Relaxed structures from a DFT study of an adatom of Fe on free-standing monolayer phosphorene

They can include metastable forms and reference structures, such as a clean host or a free molecule. Learned potentials proposed many of the starting structures, and made any amorphous part.

A slab (FeP144, net moment 2 μB), relaxed in HSE06:
145
Lattice="19.7035 0 0 0 27.4992 0 0 0 18" pbc="T T F"
P 18.062 25.291 7.299
P 16.505 26.86 7.445
P 19.619 26.86 7.448
P 18.062 20.987 7.84
P 0.023 22.436 7.812
P 16.397 22.436 7.811
P 1.68 25.594 7.784
P 14.74 25.594 7.781
P 0.003 17.89 7.939
P 16.418 17.89 7.938
P 1.674 20.983 7.868
P 4.934 21.027 7.906
P 8.21 21.038 7.907
P 11.486 21.027 7.905
P 14.747 20.984 7.866
P 3.287 22.488 7.87
P 6.567 22.507 7.89
P 9.853 22.506 7.889
P 13.133 22.488 7.869
P 4.902 25.698 7.913
P 8.21 25.665 7.918
P 11.518 25.698 7.911
P 0.001 13.319 8.035
P 3.286 13.321 8.035
P 6.57 13.323 8.033
P 9.85 13.323 8.032
P 13.135 13.321 8.033
P 16.42 13.319 8.034
P 1.649 16.426 7.974
P 4.932 16.432 7.98
P 8.21 16.436 7.982
P 11.488 16.432 7.979
P 14.772 16.426 7.972
P 18.062 16.423 7.967
P 3.289 17.898 7.953
P 6.569 17.905 7.956
P 9.851 17.905 7.955
P 13.131 17.898 7.951
P 6.568 27.141 7.977
P 9.852 27.141 7.976
P 3.234 27.154 7.958
P 13.186 27.153 7.955
P 4.905 2.696 8.11
P 8.21 2.698 8.097
P 11.516 2.695 8.108
P 3.256 4.158 8.142
P 6.557 4.158 8.12
P 9.864 4.158 8.119
P 13.165 4.157 8.14
P 1.645 7.282 8.131
P 4.926 7.274 8.107
P 8.21 7.269 8.107
P 11.494 7.274 8.105
P 14.776 7.282 8.129
P 3.289 8.749 8.099
P 6.57 8.74 8.095
P 9.85 8.74 8.094
P 13.132 8.749 8.096
P 16.423 8.744 8.116
P 19.701 8.745 8.117
P 1.644 11.852 8.06
P 4.929 11.854 8.056
P 8.21 11.853 8.053
P 11.492 11.854 8.054
P 14.777 11.852 8.058
P 18.062 11.85 8.063
P 1.599 2.694 8.188
P 14.822 2.694 8.186
P 16.441 4.181 8.209
P 19.684 4.181 8.211
P 18.062 7.274 8.156
P 18.063 2.72 8.474
Fe 18.061 27.287 9.15
P 18.062 24.762 9.496
P 18.062 20.23 9.943
P 3.258 23.344 9.939
P 13.163 23.345 9.937
P 16.429 23.337 9.856
P 19.694 23.337 9.856
P 1.613 24.82 9.863
P 14.808 24.821 9.86
P 3.288 18.758 10.015
P 6.571 18.765 10.018
P 9.85 18.765 10.017
P 13.132 18.757 10.013
P 16.422 18.76 9.994
P 19.701 18.76 9.995
P 1.643 20.224 9.967
P 4.927 20.232 9.994
P 8.21 20.236 9.994
P 11.494 20.232 9.993
P 14.777 20.224 9.965
P 6.557 23.342 9.96
P 9.864 23.342 9.959
P 4.907 24.806 9.962
P 8.21 24.802 9.976
P 11.513 24.806 9.96
P 3.226 0.344 10.098
P 13.195 0.343 10.096
P 6.566 0.354 10.09
P 9.854 0.354 10.09
P 4.932 11.062 10.145
P 8.211 11.057 10.141
P 11.489 11.062 10.143
P 14.772 11.065 10.149
P 0.001 14.18 10.096
P 3.286 14.179 10.097
P 6.57 14.177 10.097
P 9.851 14.177 10.096
P 13.135 14.179 10.095
P 16.419 14.18 10.095
P 1.644 15.648 10.068
P 4.929 15.647 10.072
P 8.21 15.648 10.073
P 11.492 15.647 10.07
P 14.777 15.648 10.066
P 18.062 15.648 10.062
P 4.898 1.796 10.155
P 8.21 1.83 10.153
P 11.523 1.795 10.153
P 3.285 5.001 10.215
P 6.567 4.982 10.194
P 9.855 4.982 10.193
P 13.136 5 10.213
P 1.671 6.504 10.224
P 4.933 6.461 10.188
P 8.211 6.45 10.187
P 11.489 6.46 10.186
P 14.75 6.504 10.222
P 0.003 9.6 10.179
P 3.29 9.595 10.167
P 6.57 9.588 10.162
P 9.851 9.588 10.161
P 13.131 9.594 10.164
P 16.417 9.6 10.178
P 1.648 11.066 10.151
P 18.062 11.068 10.156
P 1.67 1.901 10.262
P 14.751 1.899 10.26
P 0.021 5.052 10.267
P 16.399 5.051 10.265
P 18.062 6.501 10.255
P 16.522 0.68 10.701
P 19.603 0.68 10.699
P 18.062 2.257 10.688

A slab (FeP144, charge +1, net moment 3 μB), relaxed in HSE06:
145
Lattice="19.7035 0 0 0 27.4992 0 0 0 18" pbc="T T F"
P 18.062 2.775 7.627
P 0.037 4.21 7.634
P 16.383 4.211 7.634
P 1.649 7.285 7.604
P 4.931 7.274 7.613
P 8.21 7.267 7.614
P 11.489 7.274 7.613
P 14.77 7.285 7.604
P 18.062 7.29 7.599
P 6.573 8.742 7.591
P 9.847 8.742 7.59
P 0.006 8.755 7.577
P 3.294 8.751 7.586
P 13.126 8.751 7.585
P 16.414 8.755 7.577
P 1.645 11.871 7.582
P 4.929 11.869 7.584
P 8.21 11.868 7.584
P 11.491 11.869 7.584
P 14.775 11.871 7.581
P 18.062 11.872 7.581
P 0.002 13.341 7.596
P 3.288 13.34 7.596
P 6.57 13.34 7.597
P 9.849 13.34 7.597
P 13.132 13.34 7.596
P 16.418 13.341 7.595
P 1.657 2.712 7.727
P 4.931 2.666 7.734
P 8.21 2.661 7.742
P 11.488 2.666 7.733
P 14.763 2.712 7.727
P 6.573 4.133 7.692
P 9.846 4.134 7.692
P 3.312 4.16 7.677
P 13.108 4.161 7.676
P 1.648 16.456 7.659
P 4.936 16.457 7.656
P 8.21 16.468 7.662
P 11.485 16.457 7.656
P 14.772 16.456 7.659
P 18.062 16.454 7.659
P 0.002 17.921 7.711
P 3.292 17.924 7.699
P 6.569 17.936 7.703
P 9.851 17.936 7.703
P 13.128 17.924 7.698
P 16.418 17.921 7.711
P 0.055 27.133 7.702
P 16.365 27.133 7.701
P 1.657 21.015 7.798
P 14.763 21.015 7.798
P 18.062 20.984 7.814
P 4.927 21.054 7.809
P 8.21 21.059 7.806
P 11.493 21.054 7.809
P 3.276 22.511 7.848
P 6.566 22.525 7.849
P 9.855 22.525 7.849
P 13.144 22.511 7.847
P 8.21 25.592 7.849
P 18.061 25.706 7.752
P 6.566 27.063 7.825
P 9.854 27.063 7.825
P 16.43 22.458 7.893
P 19.694 22.458 7.893
P 1.61 25.569 7.882
P 4.925 25.587 7.862
P 11.495 25.588 7.861
P 14.81 25.57 7.881
P 3.261 27.029 7.854
P 13.158 27.03 7.853
P 0.003 0.602 9.747
P 16.416 0.602 9.746
P 18.062 2.078 9.732
P 0.001 5.049 9.702
P 3.29 5.036 9.732
P 6.568 5.019 9.745
P 9.852 5.019 9.745
P 13.129 5.037 9.732
P 16.419 5.049 9.702
P 1.65 6.507 9.698
P 4.936 6.499 9.709
P 8.21 6.486 9.709
P 11.484 6.499 9.709
P 14.769 6.507 9.698
P 18.062 6.515 9.691
P 0.001 9.58 9.652
P 3.287 9.58 9.659
P 6.569 9.577 9.663
P 9.85 9.577 9.663
P 13.133 9.58 9.659
P 16.419 9.581 9.651
P 1.644 11.047 9.657
P 4.929 11.047 9.661
P 8.21 11.045 9.661
P 11.49 11.047 9.66
P 14.776 11.047 9.657
P 18.062 11.047 9.655
P 0.003 14.123 9.688
P 3.289 14.124 9.688
P 6.571 14.125 9.689
P 9.849 14.125 9.689
P 13.131 14.124 9.687
P 16.417 14.123 9.687
P 1.646 15.59 9.717
P 4.93 15.592 9.716
P 8.21 15.595 9.719
P 11.49 15.592 9.716
P 14.774 15.59 9.717
P 18.062 15.587 9.716
P 4.935 1.907 9.84
P 8.21 1.904 9.846
P 11.485 1.907 9.839
P 0.013 18.658 9.819
P 3.3 18.669 9.803
P 6.571 18.695 9.806
P 9.849 18.696 9.806
P 13.12 18.669 9.803
P 16.407 18.658 9.819
P 3.287 0.444 9.898
P 6.57 0.43 9.885
P 9.85 0.43 9.884
P 13.133 0.445 9.897
P 1.707 1.99 9.853
P 14.713 1.991 9.852
P 1.655 20.127 9.85
P 14.765 20.128 9.85
P 18.062 20.113 9.864
P 4.925 20.157 9.857
P 8.21 20.167 9.854
P 11.495 20.158 9.857
P 3.285 23.317 9.94
P 6.569 23.313 9.941
P 9.851 23.313 9.941
P 13.135 23.318 9.939
P 4.926 24.789 9.944
P 8.21 24.79 9.938
P 11.494 24.79 9.944
Fe 18.061 26.418 9.901
P 0.112 23.072 10.033
P 16.309 23.072 10.033
P 1.585 24.729 9.979
P 14.835 24.73 9.978
P 18.062 24.298 10.423

A slab (FeP144, net moment 2 μB), relaxed in HSE06:
145
Lattice="19.7035 0 0 0 27.4992 0 0 0 18" pbc="T T F"
P 0.071 27.127 7.412
P 16.349 27.127 7.412
P 18.062 2.778 7.476
P 0.033 4.216 7.544
P 16.387 4.216 7.544
P 1.662 2.727 7.611
P 4.93 2.697 7.606
P 8.21 2.694 7.619
P 11.49 2.697 7.606
P 14.758 2.727 7.611
P 3.307 4.188 7.589
P 6.571 4.165 7.606
P 9.849 4.165 7.606
P 13.113 4.188 7.589
P 1.647 7.299 7.581
P 4.93 7.294 7.592
P 8.21 7.29 7.592
P 11.49 7.294 7.592
P 14.773 7.299 7.581
P 18.062 7.304 7.573
P 0.005 8.769 7.58
P 3.29 8.765 7.59
P 6.572 8.763 7.594
P 9.848 8.763 7.594
P 13.13 8.765 7.59
P 16.415 8.769 7.58
P 1.643 11.873 7.603
P 4.927 11.871 7.605
P 8.21 11.869 7.605
P 11.493 11.871 7.605
P 14.777 11.873 7.603
P 18.062 11.875 7.603
P 0.001 13.343 7.614
P 3.286 13.341 7.613
P 6.57 13.339 7.613
P 9.85 13.339 7.613
P 13.134 13.341 7.613
P 16.419 13.343 7.614
P 4.932 16.443 7.64
P 11.488 16.443 7.64
P 1.642 16.451 7.649
P 8.21 16.452 7.644
P 14.778 16.451 7.649
P 18.062 16.454 7.654
P 0.001 17.921 7.681
P 3.29 17.914 7.657
P 6.568 17.92 7.659
P 9.852 17.92 7.659
P 13.13 17.914 7.657
P 16.419 17.921 7.681
P 1.64 21.022 7.723
P 4.919 21.04 7.713
P 8.21 21.04 7.706
P 11.501 21.04 7.713
P 14.78 21.022 7.723
P 18.062 20.99 7.737
P 3.273 22.502 7.726
P 6.563 22.505 7.72
P 9.856 22.505 7.72
P 13.147 22.502 7.726
P 1.608 25.559 7.673
P 4.929 25.591 7.69
P 8.21 25.597 7.681
P 11.491 25.591 7.691
P 14.812 25.558 7.673
P 3.258 27.021 7.668
P 13.162 27.021 7.668
P 6.567 27.067 7.655
P 9.853 27.067 7.655
P 16.444 22.478 7.797
P 19.679 22.478 7.797
P 18.062 25.79 7.783
P 0.006 0.477 9.464
P 16.414 0.477 9.465
P 18.062 1.941 9.529
P 16.424 5.008 9.63
P 19.7 5.008 9.63
P 18.062 6.48 9.646
P 3.274 0.424 9.717
P 6.567 0.422 9.718
P 9.853 0.422 9.718
P 13.146 0.424 9.717
P 1.664 1.935 9.706
P 4.922 1.885 9.69
P 8.21 1.892 9.703
P 11.498 1.885 9.69
P 14.756 1.935 9.706
P 3.291 5.011 9.663
P 6.567 5.003 9.678
P 9.853 5.003 9.678
P 13.129 5.01 9.663
P 1.642 6.473 9.656
P 4.931 6.48 9.672
P 8.21 6.47 9.671
P 11.489 6.48 9.672
P 14.778 6.473 9.656
P 0 9.573 9.663
P 3.285 9.575 9.671
P 6.569 9.575 9.674
P 9.851 9.575 9.674
P 13.135 9.575 9.671
P 16.42 9.573 9.663
P 1.642 11.042 9.677
P 4.927 11.043 9.68
P 8.21 11.044 9.681
P 11.493 11.043 9.68
P 14.778 11.042 9.677
P 18.062 11.041 9.675
P 0.002 14.139 9.7
P 3.287 14.139 9.698
P 6.57 14.14 9.698
P 9.85 14.14 9.698
P 13.133 14.139 9.698
P 16.418 14.139 9.7
P 1.645 15.607 9.717
P 4.928 15.608 9.711
P 8.21 15.61 9.713
P 11.491 15.608 9.711
P 14.775 15.607 9.717
P 18.062 15.606 9.72
P 3.295 18.697 9.746
P 6.569 18.717 9.747
P 9.85 18.717 9.747
P 13.125 18.697 9.746
P 0.014 18.694 9.777
P 16.406 18.694 9.778
P 1.657 20.164 9.788
P 4.924 20.181 9.775
P 8.21 20.186 9.769
P 11.496 20.181 9.775
P 14.763 20.164 9.788
P 18.062 20.152 9.802
P 6.566 23.333 9.794
P 9.853 23.333 9.794
P 3.274 23.358 9.793
P 13.146 23.358 9.793
P 1.568 24.763 9.799
P 4.928 24.811 9.776
P 8.21 24.803 9.772
P 11.492 24.811 9.776
P 14.851 24.763 9.799
P 0.12 23.09 9.937
P 16.3 23.09 9.938
Fe 18.062 26.357 10.069
P 18.062 24.228 10.588

A slab (FeP144, net moment 2 μB), relaxed in HSE06:
145
Lattice="19.7035 0 0 0 27.4992 0 0 0 18" pbc="T T F"
P 0 22.413 7.338
P 1.63 25.628 7.322
P 18.073 25.628 7.322
P 0 27.099 7.274
P 4.926 25.62 7.448
P 14.778 25.62 7.448
P 3.279 27.087 7.423
P 16.425 27.087 7.423
P 1.639 2.696 7.495
P 4.919 2.697 7.504
P 8.209 2.704 7.506
P 11.495 2.704 7.506
P 14.784 2.697 7.503
P 18.065 2.696 7.495
P 0 4.166 7.518
P 3.279 4.166 7.521
P 6.561 4.167 7.525
P 9.852 4.173 7.521
P 13.142 4.167 7.525
P 16.425 4.166 7.521
P 1.641 7.284 7.549
P 18.062 7.284 7.549
P 0 17.915 7.536
P 3.29 17.918 7.546
P 16.414 17.918 7.546
P 1.68 20.991 7.476
P 18.024 20.991 7.476
P 4.915 21.069 7.549
P 8.205 21.051 7.548
P 11.498 21.051 7.548
P 14.789 21.069 7.549
P 3.263 22.526 7.53
P 6.566 22.524 7.537
P 9.852 22.515 7.535
P 13.137 22.524 7.537
P 16.441 22.526 7.53
P 8.212 25.614 7.489
P 11.492 25.614 7.489
P 6.573 27.088 7.465
P 9.852 27.085 7.484
P 13.131 27.088 7.465
P 4.924 7.283 7.551
P 8.208 7.282 7.553
P 11.495 7.282 7.553
P 14.779 7.283 7.551
P 9.852 8.75 7.562
P 0 8.753 7.559
P 3.283 8.753 7.56
P 6.567 8.751 7.561
P 13.137 8.751 7.561
P 16.42 8.753 7.56
P 1.643 11.869 7.567
P 4.927 11.869 7.571
P 8.211 11.87 7.573
P 11.493 11.87 7.573
P 14.777 11.869 7.571
P 18.061 11.869 7.568
P 0 13.337 7.566
P 3.285 13.338 7.568
P 6.569 13.338 7.574
P 9.852 13.339 7.574
P 13.135 13.338 7.574
P 16.419 13.338 7.568
P 1.646 16.45 7.553
P 18.057 16.45 7.553
P 4.932 16.452 7.564
P 8.211 16.464 7.571
P 11.493 16.464 7.571
P 14.772 16.452 7.564
P 6.566 17.93 7.561
P 9.852 17.933 7.568
P 13.138 17.93 7.561
P 0 23.213 9.425
P 1.497 24.807 9.444
P 18.207 24.807 9.444
P 0 0.355 9.451
P 3.27 0.359 9.526
P 16.433 0.359 9.526
P 4.91 24.853 9.543
P 14.794 24.853 9.543
P 6.566 0.388 9.55
P 9.852 0.398 9.565
P 13.138 0.388 9.55
P 1.636 1.83 9.564
P 4.908 1.837 9.567
P 14.796 1.837 9.567
P 18.067 1.83 9.564
P 8.205 1.862 9.573
P 11.499 1.862 9.573
P 0 4.97 9.607
P 3.28 4.97 9.607
P 6.564 4.971 9.609
P 9.852 4.972 9.607
P 13.139 4.971 9.609
P 16.424 4.97 9.607
P 1.64 6.441 9.62
P 4.922 6.44 9.621
P 8.208 6.44 9.623
P 11.496 6.44 9.623
P 14.782 6.44 9.621
P 18.064 6.441 9.62
P 0 9.57 9.64
P 3.283 9.57 9.64
P 6.567 9.569 9.641
P 9.852 9.567 9.642
P 13.137 9.569 9.641
P 16.421 9.57 9.64
P 1.641 11.04 9.643
P 4.925 11.039 9.645
P 8.21 11.037 9.647
P 11.494 11.037 9.647
P 14.778 11.039 9.645
P 18.062 11.04 9.643
P 0 14.168 9.641
P 3.282 14.168 9.643
P 6.569 14.166 9.649
P 9.852 14.17 9.649
P 13.135 14.166 9.649
P 16.421 14.168 9.643
P 1.641 15.638 9.636
P 4.926 15.635 9.643
P 8.209 15.638 9.647
P 11.495 15.638 9.647
P 14.778 15.635 9.643
P 18.063 15.638 9.636
P 0 18.756 9.606
P 3.278 18.764 9.616
P 6.561 18.771 9.632
P 9.852 18.77 9.639
P 13.143 18.771 9.632
P 16.426 18.764 9.616
P 1.635 20.231 9.583
P 4.916 20.238 9.623
P 8.206 20.238 9.628
P 11.498 20.238 9.628
P 14.788 20.238 9.623
P 18.069 20.231 9.583
P 3.239 23.419 9.599
P 6.548 23.372 9.601
P 9.852 23.358 9.602
P 13.155 23.372 9.601
P 16.465 23.419 9.599
P 8.206 24.829 9.581
P 11.498 24.829 9.581
Fe 0 26.026 10.726

A slab (FeP144, net moment 2 μB), relaxed in HSE06:
145
Lattice="19.7035 0 0 0 27.4992 0 0 0 18" pbc="T T F"
P 0.037 27.153 7.384
P 1.662 2.732 7.54
P 4.929 2.691 7.537
P 14.776 2.714 7.548
P 18.047 2.77 7.458
P 0.021 4.208 7.481
P 3.311 4.189 7.5
P 6.578 4.151 7.522
P 9.858 4.151 7.523
P 13.126 4.172 7.513
P 16.387 4.222 7.47
P 1.648 7.298 7.463
P 4.933 7.293 7.471
P 8.212 7.287 7.474
P 11.492 7.29 7.473
P 14.773 7.297 7.468
P 18.063 7.301 7.46
P 0.005 8.769 7.454
P 3.292 8.765 7.461
P 6.575 8.761 7.465
P 9.851 8.759 7.468
P 13.13 8.765 7.464
P 16.416 8.767 7.457
P 1.642 11.879 7.473
P 4.928 11.877 7.475
P 8.211 11.875 7.477
P 11.491 11.878 7.479
P 14.775 11.88 7.477
P 18.059 11.881 7.474
P -0.001 13.349 7.491
P 3.285 13.347 7.49
P 6.57 13.346 7.493
P 9.849 13.348 7.494
P 13.132 13.348 7.496
P 16.417 13.35 7.493
P 4.937 16.449 7.543
P 1.642 16.456 7.547
P 1.609 25.587 7.522
P 8.218 2.681 7.556
P 11.502 2.683 7.556
P 8.207 16.469 7.557
P 11.481 16.458 7.554
P 14.768 16.458 7.56
P 18.054 16.461 7.555
P -0.001 17.925 7.594
P 3.294 17.917 7.573
P 6.564 17.935 7.587
P 9.847 17.936 7.593
P 13.123 17.926 7.585
P 16.409 17.927 7.606
P 18.022 20.94 7.646
P 4.942 25.597 7.64
P 3.273 27.028 7.599
P 6.589 27.069 7.61
P 9.882 27.062 7.647
P 16.43 27.094 7.643
P 1.665 21.011 7.662
P 14.761 21.025 7.684
P 4.908 21.081 7.703
P 8.2 21.067 7.689
P 11.489 21.058 7.692
P 19.655 22.414 7.693
P 3.257 22.535 7.744
P 6.558 22.535 7.723
P 9.849 22.526 7.717
P 13.139 22.515 7.727
P 16.437 22.469 7.73
P 8.232 25.597 7.67
P 11.525 25.592 7.71
P 13.196 27.025 7.696
P 14.848 25.566 7.759
P 18.133 25.725 7.841
P 0 0.584 9.445
P 18.051 2.007 9.543
P 16.422 5.036 9.548
P 1.649 6.497 9.547
P 18.063 6.503 9.544
P 0.001 9.579 9.535
P 3.286 9.58 9.539
P 6.569 9.578 9.543
P 9.851 9.577 9.546
P 13.134 9.579 9.544
P 16.42 9.579 9.538
P 1.643 11.047 9.545
P 4.928 11.046 9.548
P 14.777 11.046 9.549
P 18.062 11.046 9.546
P 4.922 1.889 9.626
P 1.696 1.97 9.646
P 0.001 5.035 9.553
P 3.294 5.033 9.566
P 6.57 5.018 9.582
P 9.856 5.018 9.583
P 13.135 5.027 9.576
P 4.937 6.497 9.558
P 8.213 6.483 9.559
P 11.492 6.492 9.56
P 14.774 6.498 9.554
P 8.211 11.046 9.551
P 11.492 11.046 9.551
P 0 14.131 9.583
P 3.285 14.13 9.581
P 6.568 14.129 9.584
P 9.846 14.131 9.586
P 13.129 14.129 9.588
P 16.416 14.132 9.586
P 1.643 15.598 9.609
P 4.928 15.596 9.606
P 8.206 15.6 9.615
P 11.488 15.598 9.615
P 14.771 15.596 9.619
P 18.06 15.597 9.614
P 1.447 24.72 9.599
P 3.274 0.427 9.652
P 6.575 0.434 9.667
P 9.866 0.444 9.698
P 13.169 0.471 9.723
P 16.444 0.506 9.664
P 8.215 1.907 9.65
P 11.506 1.917 9.656
P 14.784 1.974 9.659
P 0.01 18.674 9.697
P 3.293 18.671 9.671
P 6.562 18.706 9.687
P 9.843 18.706 9.692
P 13.119 18.685 9.684
P 16.4 18.674 9.712
P 1.657 20.139 9.723
P 14.759 20.148 9.743
P 18.058 20.134 9.72
P 4.913 20.164 9.741
P 8.202 20.175 9.736
P 11.489 20.167 9.74
P 4.925 24.863 9.743
P 0.135 22.935 9.836
P 9.845 23.343 9.797
P 13.134 23.329 9.812
P 3.254 23.425 9.812
P 6.552 23.367 9.796
P 14.843 24.728 9.846
P 8.21 24.825 9.769
P 11.499 24.807 9.796
P 16.302 23.066 9.881
Fe 19.084 25.945 9.935
P 18.115 24.063 10.616

A slab (FeP144, charge -1, net moment 3 μB), relaxed in HSE06:
145
Lattice="19.7035 0 0 0 27.4992 0 0 0 18" pbc="T T F"
P 0.037 27.105 7.119
P 16.382 27.106 7.12
P 18.062 2.815 7.29
P 1.645 2.73 7.441
P 4.923 2.727 7.421
P 8.21 2.734 7.422
P 11.497 2.727 7.421
P 14.775 2.73 7.441
P 0.038 4.241 7.405
P 16.382 4.241 7.405
P 1.613 25.585 7.391
P 4.934 25.61 7.428
P 8.21 25.616 7.427
P 11.486 25.61 7.428
P 14.806 25.586 7.391
P 3.266 27.047 7.393
P 13.153 27.048 7.393
P 6.569 27.087 7.399
P 9.85 27.088 7.399
P 3.285 4.202 7.453
P 6.564 4.198 7.454
P 9.856 4.198 7.454
P 13.134 4.203 7.454
P 1.647 7.314 7.515
P 4.926 7.312 7.519
P 8.21 7.311 7.518
P 11.494 7.312 7.52
P 14.773 7.314 7.515
P 18.062 7.316 7.509
P 0.004 8.781 7.543
P 3.287 8.783 7.549
P 6.569 8.779 7.55
P 13.133 8.783 7.549
P 16.416 8.781 7.543
P 18.061 25.731 7.472
P 9.851 8.779 7.55
P 1.64 11.883 7.602
P 4.926 11.88 7.6
P 8.21 11.877 7.598
P 11.495 11.88 7.6
P 14.78 11.883 7.603
P 18.062 11.885 7.604
P 3.284 13.349 7.619
P 6.569 13.346 7.614
P 9.851 13.346 7.615
P 13.136 13.349 7.619
P 0 13.353 7.625
P 16.42 13.353 7.625
P 4.927 16.438 7.633
P 8.21 16.445 7.634
P 11.493 16.438 7.633
P 3.287 17.911 7.639
P 6.566 17.91 7.627
P 9.854 17.91 7.627
P 13.133 17.911 7.639
P 4.907 21.017 7.61
P 8.21 21.012 7.59
P 11.513 21.017 7.611
P 3.266 22.488 7.595
P 6.56 22.474 7.551
P 9.86 22.474 7.552
P 13.154 22.488 7.595
P 1.636 16.453 7.656
P 14.784 16.453 7.656
P 18.062 16.462 7.672
P 0 17.929 7.689
P 16.42 17.929 7.689
P 1.619 21.026 7.673
P 14.801 21.026 7.673
P 18.062 20.994 7.724
P 16.46 22.489 7.774
P 19.664 22.49 7.775
P 16.508 0.355 9.195
P 19.615 0.355 9.195
P 18.062 1.899 9.299
P 3.268 0.394 9.461
P 6.565 0.418 9.471
P 9.855 0.418 9.471
P 13.152 0.394 9.462
P 1.606 1.832 9.494
P 14.814 1.832 9.494
P 4.907 1.865 9.478
P 8.21 1.883 9.482
P 11.513 1.865 9.479
P 3.285 4.975 9.545
P 6.566 4.978 9.547
P 9.854 4.978 9.547
P 13.135 4.975 9.546
P 16.424 4.971 9.513
P 19.699 4.971 9.512
P 8.21 24.841 9.525
P 1.574 24.853 9.544
P 4.94 24.868 9.526
P 11.48 24.868 9.526
P 14.847 24.853 9.544
P 1.639 6.44 9.57
P 4.925 6.447 9.578
P 8.21 6.444 9.576
P 11.495 6.447 9.579
P 14.781 6.44 9.571
P 18.062 6.443 9.562
P 0 9.559 9.637
P 3.285 9.562 9.641
P 6.568 9.562 9.642
P 9.851 9.562 9.642
P 13.135 9.562 9.642
P 16.42 9.558 9.637
P 3.28 23.443 9.613
P 6.563 23.384 9.588
P 9.857 23.385 9.588
P 13.14 23.443 9.613
P 1.641 11.029 9.666
P 4.927 11.032 9.666
P 8.21 11.032 9.665
P 11.493 11.032 9.666
P 14.779 11.029 9.666
P 18.062 11.027 9.666
P 0.003 14.147 9.713
P 3.288 14.146 9.704
P 6.57 14.147 9.699
P 9.85 14.147 9.699
P 13.132 14.146 9.705
P 16.417 14.147 9.713
P 1.647 15.616 9.726
P 4.929 15.617 9.71
P 8.21 15.618 9.709
P 11.491 15.617 9.71
P 14.774 15.616 9.726
P 18.062 15.614 9.736
P 3.298 18.732 9.713
P 13.122 18.732 9.713
P 6.571 18.751 9.696
P 9.849 18.751 9.696
P 4.927 20.217 9.695
P 8.21 20.221 9.678
P 11.493 20.217 9.696
P 0.024 18.725 9.775
P 16.396 18.725 9.775
P 1.663 20.206 9.751
P 14.757 20.206 9.751
P 18.062 20.181 9.791
Fe 18.064 25.977 9.849
P 0.18 23.154 9.884
P 16.239 23.153 9.883
P 18.061 23.886 10.881

A slab (FeP144, charge +1, net moment 3 μB), relaxed in rev-vdW-DF2:
145
Lattice="19.8523 0 0 0 27.2467 0 0 0 18" pbc="T T F"
P 0 22.16 7.38
P 1.665 25.39 7.391
P 18.188 25.39 7.391
P 0 26.887 7.447
P 1.708 20.733 7.509
P 18.144 20.733 7.509
P 4.967 25.367 7.518
P 14.885 25.367 7.518
P 3.322 26.875 7.508
P 6.626 26.861 7.536
P 13.226 26.861 7.536
P 16.53 26.875 7.508
P 1.657 2.693 7.558
P 4.961 2.664 7.571
P 8.272 2.656 7.573
P 11.58 2.656 7.573
P 14.892 2.664 7.571
P 18.196 2.693 7.558
P 0 4.184 7.567
P 3.321 4.175 7.568
P 6.619 4.152 7.581
P 9.926 4.151 7.579
P 13.233 4.151 7.582
P 16.531 4.175 7.568
P 1.656 7.205 7.594
P 4.966 7.2 7.592
P 8.272 7.194 7.593
P 11.581 7.193 7.593
P 14.886 7.2 7.593
P 18.196 7.205 7.594
P 0 8.696 7.585
P 3.313 8.695 7.587
P 6.622 8.692 7.589
P 9.926 8.687 7.591
P 13.231 8.692 7.589
P 16.539 8.695 7.587
P 1.657 11.74 7.582
P 4.968 11.74 7.586
P 8.275 11.74 7.589
P 11.578 11.74 7.589
P 14.885 11.74 7.586
P 18.196 11.74 7.582
P 0 13.232 7.582
P 3.313 13.233 7.585
P 6.622 13.234 7.59
P 9.926 13.236 7.59
P 13.231 13.234 7.59
P 16.54 13.233 7.585
P 1.662 16.274 7.57
P 4.976 16.275 7.586
P 8.275 16.293 7.594
P 11.577 16.293 7.594
P 14.876 16.275 7.586
P 18.19 16.274 7.57
P 0 17.761 7.582
P 3.321 17.764 7.589
P 6.619 17.782 7.598
P 9.926 17.789 7.602
P 13.234 17.782 7.598
P 16.531 17.764 7.589
P 4.97 20.834 7.588
P 8.272 20.834 7.592
P 11.58 20.834 7.592
P 14.883 20.834 7.588
P 3.296 22.304 7.578
P 6.62 22.331 7.589
P 9.926 22.329 7.588
P 13.233 22.331 7.589
P 16.556 22.304 7.578
P 8.275 25.359 7.553
P 11.578 25.359 7.553
P 9.926 26.857 7.551
P 0 22.942 9.485
P 1.556 24.522 9.473
P 18.296 24.522 9.474
P 0 0.471 9.575
P 3.299 0.366 9.651
P 6.618 0.369 9.671
P 9.926 0.374 9.683
P 13.235 0.369 9.671
P 16.554 0.365 9.652
P 1.689 1.911 9.684
P 4.959 1.858 9.69
P 8.27 1.868 9.694
P 11.583 1.868 9.694
P 14.894 1.857 9.69
P 18.163 1.911 9.684
P 0 4.937 9.699
P 3.311 4.932 9.701
P 6.617 4.92 9.711
P 9.926 4.917 9.71
P 13.236 4.92 9.712
P 16.542 4.932 9.701
P 1.657 6.428 9.718
P 4.968 6.422 9.718
P 8.273 6.413 9.718
P 11.58 6.413 9.719
P 14.884 6.422 9.718
P 18.195 6.428 9.719
P 0 9.475 9.708
P 3.31 9.473 9.711
P 6.619 9.47 9.714
P 9.926 9.466 9.716
P 13.233 9.47 9.714
P 16.542 9.473 9.711
P 1.655 10.967 9.708
P 4.966 10.965 9.712
P 8.274 10.962 9.715
P 11.578 10.962 9.715
P 14.886 10.965 9.712
P 18.197 10.967 9.708
P 0 14.01 9.706
P 3.31 14.01 9.709
P 6.622 14.008 9.717
P 9.926 14.014 9.717
P 13.23 14.008 9.717
P 16.542 14.01 9.709
P 1.655 15.502 9.696
P 4.967 15.501 9.711
P 8.272 15.507 9.718
P 11.58 15.507 9.718
P 14.886 15.501 9.711
P 18.197 15.502 9.696
P 0 18.539 9.704
P 3.314 18.546 9.714
P 16.538 18.546 9.714
P 6.618 18.563 9.724
P 9.926 18.568 9.728
P 13.234 18.564 9.724
P 1.653 20.03 9.66
P 18.199 20.03 9.659
P 4.959 20.053 9.714
P 8.27 20.063 9.721
P 11.583 20.063 9.72
P 14.893 20.053 9.714
P 3.303 23.128 9.711
P 6.608 23.121 9.708
P 9.926 23.114 9.71
P 13.244 23.121 9.708
P 16.549 23.127 9.711
P 4.957 24.625 9.658
P 8.27 24.612 9.692
P 11.582 24.612 9.692
P 14.896 24.625 9.658
Fe 0.001 25.768 10.62
